Relaxed point defects in Rb4ThO4 (C2/m)

Each is one defect in a periodic cell, named by the atoms that it adds and removes. Nearby atoms may have rearranged, and its site needn't be the most stable one. Unless it was free, the lattice is the bulk crystal's, which may come from another functional.

N in place of one O atom (NO23Rb24Th6, charge +1, atomic moments summing to 1.4 μB), loosely relaxed in r2SCAN:
54
Lattice="1.7549 5.6885 8.2126 -1.7549 5.6885 -8.2126 -13.3244 0 -0.0934" pbc="T T T"
N -9.913 5.682 -7.456
Rb -5.389 5.688 -6.725
O -14.065 5.684 -6.253
Rb -2.218 3.792 -4.909
Rb -2.21 7.579 -4.915
Rb -8.801 5.699 -4.83
Rb -6.187 3.773 -3.399
Rb -12.875 5.69 -3.416
Rb -6.188 7.623 -3.392
O -7.669 1.894 -2.058
O -1 3.788 -2.077
O -7.615 5.694 -2.15
O -1.011 7.584 -2.072
O -7.68 9.489 -2.048
Rb -2.972 1.892 -1.588
Rb -9.691 3.801 -1.58
Rb -3.005 5.683 -1.59
Rb -9.701 7.578 -1.578
Rb -2.985 9.486 -1.583
O -11.964 1.889 -0.776
O -5.271 3.803 -0.751
O -11.978 5.686 -0.776
O -11.971 9.476 -0.768
O -5.287 7.61 -0.74
Th -6.579 2.01 -0.076
Th -13.325 3.787 -0.113
Th -6.631 5.684 -0.072
Th -6.601 9.38 -0.063
Th -0.011 7.578 -0.014
O -7.954 3.817 0.603
O -7.956 7.555 0.606
O -1.348 1.894 0.658
O -1.349 5.677 0.65
O -1.352 9.482 0.66
Rb -10.372 1.953 1.49
Rb -3.579 3.815 1.512
Rb -10.319 5.687 1.457
Rb -3.586 7.573 1.512
Rb -10.384 9.396 1.508
O -5.679 1.906 2.003
O -12.318 3.792 1.953
O -5.641 5.692 1.982
O -12.349 7.564 1.963
O -5.688 9.479 2.007
Rb -7.124 3.816 3.25
Rb -0.455 5.671 3.299
Rb -7.125 7.564 3.259
Rb -11.125 3.788 4.805
Rb -11.126 7.578 4.801
Rb -4.472 5.686 4.884
O 0.756 5.684 6.148
Rb -8.014 5.691 6.568
O -3.656 5.699 7.545
Th -11.568 5.685 8.115

N in place of one O atom (NO23Rb24Th6, charge +3), loosely relaxed in r2SCAN:
54
Lattice="1.7549 5.6885 8.2126 -1.7549 5.6885 -8.2126 -13.3244 0 -0.0934" pbc="T T T"
N -9.689 5.87 -7.182
Rb -5.233 5.648 -6.812
O -9.26 6.829 -6.388
O -14.053 5.714 -6.278
Rb -2.172 3.818 -4.915
Rb -2.17 7.622 -4.921
Rb -9.021 5.085 -4.41
Rb -6.005 3.878 -3.501
Rb -12.844 5.735 -3.422
Rb -6.167 7.698 -3.269
O -7.694 1.979 -2.285
O -0.967 3.828 -2.065
O -7.52 5.729 -2.138
O -0.97 7.627 -2.067
O -7.63 9.547 -1.956
Rb -2.947 5.738 -1.65
Rb -2.934 1.914 -1.65
Rb -2.949 9.51 -1.63
Rb -9.787 3.831 -1.453
Rb -9.669 7.616 -1.542
O -11.938 1.923 -0.767
O -5.257 3.77 -0.783
O -11.95 5.72 -0.773
O -11.941 9.518 -0.763
O -5.27 7.711 -0.698
Th -6.674 2.068 -0.384
Th -13.298 0.028 -0.105
Th -13.298 3.826 -0.124
Th -6.59 5.728 -0.062
Th -13.299 7.616 -0.118
Th -6.572 9.456 0.024
O -7.893 3.826 0.509
O -1.347 5.708 0.643
O -7.878 7.604 0.637
O -1.345 1.928 0.656
O -1.354 9.518 0.653
Rb -3.421 3.884 1.362
Rb -10.38 1.963 1.533
Rb -10.302 5.749 1.482
Rb -3.543 7.573 1.52
Rb -10.35 9.453 1.513
O -12.292 3.834 1.917
O -12.312 7.606 1.932
O -5.608 5.506 1.99
O -5.601 9.538 2.044
Rb -7.208 3.673 3.173
Rb -0.412 5.715 3.302
Rb -7.028 7.429 3.262
Rb -11.073 3.821 4.803
Rb -4.42 5.631 4.822
Rb -11.084 7.614 4.796
O 0.802 5.714 6.158
Rb -7.981 5.701 6.673
O -3.634 5.881 7.58

N in place of one O atom (NO23Rb24Th6, atomic moments summing to 0.7 μB), loosely relaxed in r2SCAN:
54
Lattice="1.7549 5.6885 8.2126 -1.7549 5.6885 -8.2126 -13.3244 0 -0.0934" pbc="T T T"
N -9.834 5.688 -7.485
Rb -5.378 5.687 -6.712
O -14.109 5.689 -6.237
Rb -2.229 3.782 -4.909
Rb -8.824 5.688 -4.912
Rb -2.229 7.594 -4.909
Rb -6.209 3.778 -3.373
Rb -12.865 5.689 -3.419
Rb -6.208 7.598 -3.374
O -7.666 1.884 -2.083
O -0.996 3.788 -2.082
O -7.656 5.688 -2.136
O -0.996 7.588 -2.082
O -7.666 9.49 -2.082
Rb -3.008 1.898 -1.579
Rb -9.676 3.787 -1.583
Rb -3.007 5.688 -1.594
Rb -9.676 7.588 -1.584
Rb -3.009 9.478 -1.579
O -11.983 1.894 -0.769
O -11.981 5.688 -0.77
O -11.982 9.482 -0.769
O -5.276 3.816 -0.747
O -5.277 7.558 -0.748
Th -6.611 1.937 -0.062
Th -6.641 5.687 -0.059
Th -6.609 9.439 -0.061
Th -0.008 3.79 -0.014
Th -0.007 7.588 -0.015
O -7.972 3.817 0.612
O -1.351 5.689 0.647
O -7.972 7.559 0.612
O -1.352 1.897 0.658
O -1.353 9.479 0.659
Rb -10.354 1.948 1.51
Rb -3.614 3.806 1.503
Rb -10.315 5.688 1.461
Rb -3.616 7.57 1.502
Rb -10.355 9.428 1.51
O -5.636 1.899 1.998
O -12.359 3.82 1.967
O -5.642 5.687 2.014
O -12.36 7.557 1.967
O -5.636 9.476 1.999
Rb -7.111 3.79 3.246
Rb -7.11 7.583 3.245
Rb -0.49 5.688 3.309
Rb -11.12 3.8 4.801
Rb -11.12 7.577 4.8
Rb -4.466 5.687 4.856
O 0.751 5.688 6.146
Rb -7.953 5.688 6.666
O -3.553 5.688 7.487
Th 1.751 5.687 8.211

N in place of one O atom (NO23Rb24Th6, charge +2, atomic moments summing to 0.7 μB), loosely relaxed in r2SCAN:
54
Lattice="1.7549 5.6885 8.2126 -1.7549 5.6885 -8.2126 -13.3244 0 -0.0934" pbc="T T T"
N -9.706 5.861 -7.226
Rb -5.233 5.657 -6.803
O -9.285 6.872 -6.393
O -14.064 5.72 -6.257
Rb -2.175 3.82 -4.912
Rb -2.165 7.634 -4.918
Rb -9.024 5.111 -4.471
Rb -6.02 3.857 -3.463
Rb -12.837 5.74 -3.422
Rb -6.167 7.7 -3.258
O -7.701 1.966 -2.259
O -0.963 3.835 -2.069
O -7.52 5.733 -2.144
O -0.965 7.632 -2.073
O -7.624 9.549 -1.952
Rb -2.935 1.924 -1.656
Rb -2.932 5.744 -1.66
Rb -2.938 9.516 -1.637
Rb -9.774 3.842 -1.473
Rb -9.653 7.62 -1.527
O -11.931 1.929 -0.763
O -5.261 3.762 -0.753
O -11.94 5.733 -0.764
O -11.932 9.518 -0.754
O -5.261 7.686 -0.697
Th -6.692 2.038 -0.339
Th -13.289 0.034 -0.105
Th -13.287 3.829 -0.115
Th -6.585 5.735 -0.058
Th -13.304 7.629 -0.109
Th -6.559 9.466 0.039
O -7.902 3.858 0.501
O -1.353 5.713 0.64
O -1.352 1.929 0.658
O -7.874 7.604 0.653
O -1.365 9.53 0.655
Rb -3.415 3.885 1.364
Rb -10.313 5.747 1.503
Rb -3.534 7.57 1.512
Rb -10.356 9.476 1.537
Rb -10.368 1.965 1.56
O -12.305 3.856 1.946
O -12.318 7.61 1.949
O -5.604 5.503 2.011
O -5.563 9.52 2.061
Rb -7.229 3.644 3.161
Rb -0.425 5.729 3.307
Rb -7.023 7.432 3.269
Rb -11.076 3.833 4.808
Rb -4.426 5.638 4.835
Rb -11.087 7.62 4.799
O 0.796 5.722 6.148
Rb -7.976 5.698 6.693
O -3.604 5.865 7.568

N in place of one O atom (NO23Rb24Th6, charge -1), loosely relaxed in r2SCAN:
54
Lattice="1.7549 5.6885 8.2126 -1.7549 5.6885 -8.2126 -13.3244 0 -0.0934" pbc="T T T"
N -9.765 5.689 -7.587
Rb -5.398 5.689 -6.703
O -14.13 5.689 -6.232
Rb -2.232 3.782 -4.904
Rb -8.787 5.686 -4.935
Rb -2.233 7.596 -4.906
Rb -12.866 5.688 -3.421
Rb -6.182 3.808 -3.341
Rb -6.182 7.567 -3.341
O -7.64 1.914 -2.154
O -7.641 9.459 -2.154
O -1.004 3.79 -2.079
O -7.673 5.687 -2.095
O -1.005 7.586 -2.082
Rb -9.657 3.775 -1.6
Rb -3.031 5.69 -1.563
Rb -9.655 7.6 -1.601
Rb -3.05 1.905 -1.544
Rb -3.046 9.471 -1.543
O -12.009 1.899 -0.775
O -11.988 5.691 -0.774
O -12.005 9.475 -0.775
O -5.286 3.829 -0.72
O -5.288 7.545 -0.719
Th -6.684 1.851 -0.025
Th -0.003 3.793 -0.011
Th -6.653 5.687 -0.033
Th -0.009 7.589 -0.013
Th -6.691 9.524 -0.024
O -8.015 3.817 0.628
O -8.015 7.555 0.629
O -1.342 1.899 0.661
O -1.341 5.69 0.655
O -1.347 9.478 0.666
Rb -10.31 1.9 1.46
Rb -3.645 3.804 1.509
Rb -10.3 5.687 1.453
Rb -3.646 7.569 1.51
Rb -10.309 9.478 1.46
O -5.584 1.916 2.02
O -12.359 3.813 1.974
O -5.647 5.687 2.047
O -12.359 7.566 1.971
O -5.585 9.46 2.02
Rb -7.105 3.764 3.256
Rb -0.491 5.689 3.31
Rb -7.105 7.609 3.256
Rb -11.124 3.803 4.8
Rb -11.122 7.576 4.796
Rb -4.445 5.687 4.851
O 0.732 5.69 6.147
Rb -7.893 5.687 6.55
O -3.524 5.685 7.474
Th 1.751 5.684 8.207

Ba in place of one Rb atom (BaO24Rb23Th6, charge +1), loosely relaxed in r2SCAN:
54
Lattice="1.7549 5.6885 8.2126 -1.7549 5.6885 -8.2126 -13.3244 0 -0.0934" pbc="T T T"
O -9.731 5.685 -7.615
Rb -5.386 5.686 -6.681
O -14.043 5.689 -6.299
Rb -2.223 3.823 -4.951
Rb -8.871 5.686 -4.961
Rb -2.226 7.552 -4.947
Rb -6.203 3.806 -3.358
Rb -12.88 5.687 -3.411
Rb -6.203 7.566 -3.359
O -7.625 1.901 -2.099
O -7.643 5.685 -2.087
O -7.625 9.47 -2.1
O -1.183 3.907 -2.021
O -1.183 7.467 -2.019
Rb -9.643 3.789 -1.613
Rb -9.64 7.581 -1.616
Rb -3.052 1.829 -1.542
Rb -3.051 9.546 -1.542
Ba -2.948 5.686 -1.386
O -12.004 1.935 -0.811
O -12.027 5.691 -0.767
O -11.997 9.435 -0.816
O -5.193 3.864 -0.727
O -5.194 7.508 -0.727
Th -13.313 3.776 -0.09
Th -13.312 7.608 -0.087
Th -6.635 1.886 -0.045
Th -6.642 5.683 -0.027
Th -6.631 9.485 -0.048
O -1.311 1.891 0.639
O -7.965 3.773 0.614
O -1.449 5.69 0.62
O -7.963 7.601 0.613
O -1.319 9.48 0.642
Rb -10.279 1.908 1.418
Rb -10.308 5.686 1.437
Rb -10.283 9.467 1.418
Rb -3.658 3.743 1.632
Rb -3.66 7.629 1.634
O -5.651 1.882 2.008
O -12.355 3.799 1.96
O -5.64 5.685 2.033
O -12.353 7.575 1.961
O -5.652 9.49 2.008
Rb -7.111 3.779 3.266
Rb -0.5 5.687 3.299
Rb -7.111 7.589 3.267
Rb -11.207 3.723 4.784
Rb -4.441 5.685 4.848
Rb -11.204 7.654 4.782
O 0.78 5.688 6.11
Rb -7.889 5.687 6.579
O -3.533 5.688 7.498
Th -11.555 5.678 8.076

Ba in place of one Rb atom (BaO24Rb23Th6, atomic moments summing to 0.5 μB), loosely relaxed in r2SCAN:
54
Lattice="1.7549 5.6885 8.2126 -1.7549 5.6885 -8.2126 -13.3244 0 -0.0934" pbc="T T T"
O -9.735 5.692 -7.585
Rb -5.36 5.686 -6.664
O -13.978 5.69 -6.363
Rb -2.166 3.832 -4.971
Rb -2.166 7.548 -4.97
Rb -8.86 5.687 -4.942
Rb -12.881 5.69 -3.437
Rb -6.248 3.821 -3.342
Rb -6.247 7.555 -3.341
O -7.67 1.89 -2.06
O -7.671 9.485 -2.06
O -1.156 3.915 -2.031
O -7.7 5.688 -2.028
O -1.156 7.465 -2.032
Rb -3.057 1.846 -1.564
Rb -9.655 3.789 -1.6
Rb -9.656 7.588 -1.6
Rb -3.059 9.534 -1.563
Ba -2.981 5.689 -1.446
O -11.978 1.942 -0.851
O -11.978 9.438 -0.851
O -12.005 5.689 -0.805
O -5.213 3.865 -0.69
O -5.218 7.516 -0.688
Th -13.297 3.774 -0.111
Th -13.297 7.607 -0.111
Th -6.636 1.89 -0.037
Th -6.643 5.684 -0.008
Th -6.636 9.487 -0.037
O -1.288 1.893 0.603
O -7.975 3.772 0.641
O -1.417 5.69 0.589
O -7.974 7.603 0.64
O -1.288 9.489 0.602
Rb -10.263 1.912 1.396
Rb -10.279 5.69 1.415
Rb -10.261 9.467 1.395
Rb -3.641 3.736 1.638
Rb -3.641 7.641 1.638
O -12.294 3.816 1.911
O -12.293 7.565 1.911
O -5.673 1.888 2.02
O -5.674 9.488 2.021
O -5.655 5.688 2.063
Rb -7.111 3.781 3.286
Rb -0.468 5.691 3.273
Rb -7.11 7.594 3.287
Rb -11.211 3.716 4.764
Rb -11.211 7.666 4.764
Rb -4.464 5.688 4.866
O 0.794 5.69 6.083
Rb -7.906 5.688 6.607
O -3.546 5.689 7.513
Th -11.534 5.69 8.048

Ba in place of one Rb atom (BaO24Rb23Th6, charge +1), loosely relaxed in HSE06:
54
Lattice="1.7549 5.6885 8.2126 -1.7549 5.6885 -8.2126 -13.3244 0 -0.0934" pbc="T T T"
O -9.713 5.686 -7.616
Rb -5.412 5.686 -6.688
O -14.051 5.688 -6.303
Rb -2.219 3.824 -4.969
Rb -8.864 5.685 -4.976
Rb -2.221 7.55 -4.967
Rb -12.882 5.688 -3.389
Rb -6.206 3.806 -3.33
Rb -6.207 7.565 -3.33
O -7.619 1.901 -2.093
O -7.638 5.685 -2.08
O -7.619 9.47 -2.094
O -1.189 3.915 -2.017
O -1.189 7.459 -2.017
Rb -9.615 3.791 -1.605
Rb -9.613 7.581 -1.605
Rb -3.037 1.841 -1.533
Rb -3.035 9.534 -1.533
Ba -2.944 5.687 -1.385
O -12.01 1.944 -0.813
O -12.037 5.688 -0.761
O -12.007 9.429 -0.815
O -5.195 3.869 -0.726
O -5.195 7.505 -0.725
Th -6.626 1.886 -0.05
Th -13.318 3.772 -0.093
Th -13.316 7.607 -0.093
Th -6.626 9.483 -0.051
Th -6.633 5.686 -0.03
O -1.304 1.887 0.636
O -7.949 3.77 0.612
O -1.449 5.689 0.613
O -7.95 7.602 0.613
O -1.308 9.486 0.637
Rb -10.298 1.899 1.41
Rb -10.324 5.687 1.436
Rb -10.3 9.474 1.41
Rb -3.685 3.741 1.621
Rb -3.687 7.63 1.623
O -12.361 3.796 1.949
O -12.361 7.577 1.949
O -5.657 1.881 2.006
O -5.647 5.685 2.034
O -5.657 9.49 2.006
Rb -7.107 3.782 3.249
Rb -7.107 7.589 3.249
Rb -0.486 5.686 3.276
Rb -11.218 3.724 4.802
Rb -11.218 7.653 4.801
Rb -4.449 5.686 4.871
O 0.781 5.688 6.118
Rb -7.862 5.686 6.592
O -3.534 5.686 7.499
Th -11.546 5.683 8.075

Ba in place of one Rb atom (BaO24Rb23Th6, atomic moments summing to 0.4 μB), relaxed in HSE06:
54
Lattice="1.7549 5.6885 8.2126 -1.7549 5.6885 -8.2126 -13.3244 0 -0.0934" pbc="T T T"
O -9.723 5.691 -7.584
Rb -5.373 5.687 -6.657
O -13.985 5.69 -6.38
Rb -2.174 3.837 -5
Rb -8.855 5.688 -4.958
Rb -2.175 7.542 -4.999
Rb -12.888 5.69 -3.412
Rb -6.241 3.824 -3.31
Rb -6.241 7.554 -3.31
O -7.66 1.895 -2.044
O -1.16 3.917 -2.033
O -7.69 5.688 -2.015
O -1.16 7.462 -2.033
O -7.66 9.482 -2.045
Rb -3.047 1.847 -1.56
Rb -9.629 3.789 -1.598
Rb -9.629 7.588 -1.599
Rb -3.047 9.532 -1.56
Ba -2.958 5.689 -1.454
O -11.988 1.947 -0.858
O -11.987 9.432 -0.858
O -12.01 5.69 -0.805
O -5.216 3.869 -0.675
O -5.219 7.511 -0.674
Th -13.301 3.777 -0.12
Th -13.301 7.604 -0.12
Th -6.633 1.892 -0.027
Th -6.641 5.687 0.001
Th -6.632 9.484 -0.028
O -1.278 1.89 0.587
O -7.965 3.772 0.643
O -1.415 5.69 0.572
O -7.965 7.605 0.643
O -1.278 9.489 0.587
Rb -10.282 1.909 1.391
Rb -10.301 5.69 1.417
Rb -10.281 9.47 1.39
Rb -3.663 3.739 1.641
Rb -3.663 7.638 1.641
O -12.304 3.81 1.897
O -12.303 7.57 1.897
O -5.674 1.886 2.024
O -5.675 9.491 2.024
O -5.661 5.688 2.067
Rb -0.461 5.69 3.24
Rb -7.103 3.78 3.269
Rb -7.102 7.595 3.269
Rb -11.224 3.72 4.775
Rb -11.225 7.661 4.776
Rb -4.47 5.689 4.897
O 0.795 5.69 6.081
Rb -7.878 5.688 6.604
O -3.552 5.689 7.531
Th -11.535 5.689 8.038

F in place of one O atom (FO23Rb24Th6, charge +1), loosely relaxed in r2SCAN:
54
Lattice="1.7549 5.6885 8.2126 -1.7549 5.6885 -8.2126 -13.3244 0 -0.0934" pbc="T T T"
O -9.791 5.689 -7.589
Rb -5.432 5.688 -6.686
F -13.952 5.69 -6.085
Rb -8.854 5.689 -4.958
Rb -2.226 3.783 -4.879
Rb -2.227 7.596 -4.88
Rb -6.217 3.799 -3.35
Rb -6.216 7.58 -3.353
Rb -12.835 5.69 -3.344
O -7.667 1.901 -2.103
O -0.991 3.785 -2.057
O -7.679 5.69 -2.102
O -0.992 7.594 -2.058
O -7.667 9.476 -2.101
Rb -9.664 3.796 -1.636
Rb -9.667 7.581 -1.637
Rb -3.065 1.914 -1.528
Rb -3.035 5.689 -1.519
Rb -3.067 9.465 -1.526
O -12.015 1.832 -0.76
O -12.011 9.546 -0.761
O -5.319 3.793 -0.711
O -11.997 5.688 -0.74
O -5.322 7.581 -0.711
Th -6.661 1.893 -0.045
Th -0.006 3.796 0.007
Th -6.673 5.685 -0.047
Th -0.005 7.587 0.004
Th -6.656 9.488 -0.046
O -8.035 3.782 0.625
O -8.031 7.597 0.622
O -1.301 1.817 0.678
O -1.316 5.692 0.678
O -1.303 9.559 0.679
Rb -10.232 1.925 1.395
Rb -10.232 9.453 1.395
Rb -3.665 3.797 1.525
Rb -10.29 5.69 1.462
Rb -3.667 7.582 1.524
O -5.658 1.904 2.009
O -12.327 3.741 1.971
O -5.662 5.689 2.006
O -12.329 7.639 1.97
O -5.659 9.475 2.01
Rb -7.11 3.794 3.265
Rb -0.437 5.688 3.31
Rb -7.111 7.582 3.265
Rb -11.091 3.773 4.774
Rb -11.091 7.608 4.772
Rb -4.464 5.688 4.854
O 0.728 5.689 6.09
Rb -7.903 5.69 6.552
O -3.559 5.692 7.49
Th 1.695 5.687 8.064

F in place of one O atom (FO23Rb24Th6, atomic moments summing to 0.5 μB), loosely relaxed in r2SCAN:
54
Lattice="1.7549 5.6885 8.2126 -1.7549 5.6885 -8.2126 -13.3244 0 -0.0934" pbc="T T T"
O -9.807 5.69 -7.569
Rb -5.418 5.691 -6.676
F -13.901 5.691 -6.115
Rb -2.198 3.786 -4.893
Rb -8.86 5.69 -4.945
Rb -2.199 7.595 -4.895
Rb -12.839 5.694 -3.381
Rb -6.253 3.803 -3.344
Rb -6.252 7.578 -3.345
O -7.717 1.904 -2.072
O -0.962 3.789 -2.075
O -7.731 5.691 -2.068
O -0.965 7.592 -2.077
O -7.717 9.476 -2.072
Rb -9.685 3.796 -1.628
Rb -9.688 7.584 -1.627
Rb -3.074 1.926 -1.547
Rb -3.053 5.69 -1.545
Rb -3.075 9.459 -1.547
O -11.993 1.828 -0.788
O -11.978 5.689 -0.78
O -11.992 9.554 -0.789
O -5.349 3.794 -0.687
O -5.349 7.587 -0.688
Th -13.317 3.799 -0.106
Th -13.313 7.586 -0.11
Th -6.674 1.889 -0.043
Th -6.685 5.69 -0.042
Th -6.674 9.493 -0.043
O -1.28 1.826 0.64
O -8.049 3.784 0.643
O -1.297 5.693 0.638
O -8.048 7.598 0.642
O -1.282 9.556 0.641
Rb -10.221 1.919 1.383
Rb -10.284 5.692 1.441
Rb -10.223 9.461 1.383
Rb -3.656 3.797 1.53
Rb -3.658 7.584 1.531
O -12.272 3.741 1.921
O -12.273 7.641 1.919
O -5.688 1.904 2.017
O -5.689 5.69 2.015
O -5.688 9.478 2.017
Rb -7.114 3.796 3.278
Rb -0.405 5.69 3.276
Rb -7.114 7.584 3.277
Rb -11.097 3.771 4.754
Rb -11.095 7.612 4.752
Rb -4.501 5.69 4.865
O 0.747 5.693 6.07
Rb -7.917 5.691 6.558
O -3.58 5.691 7.512
Th 1.701 5.69 8.043
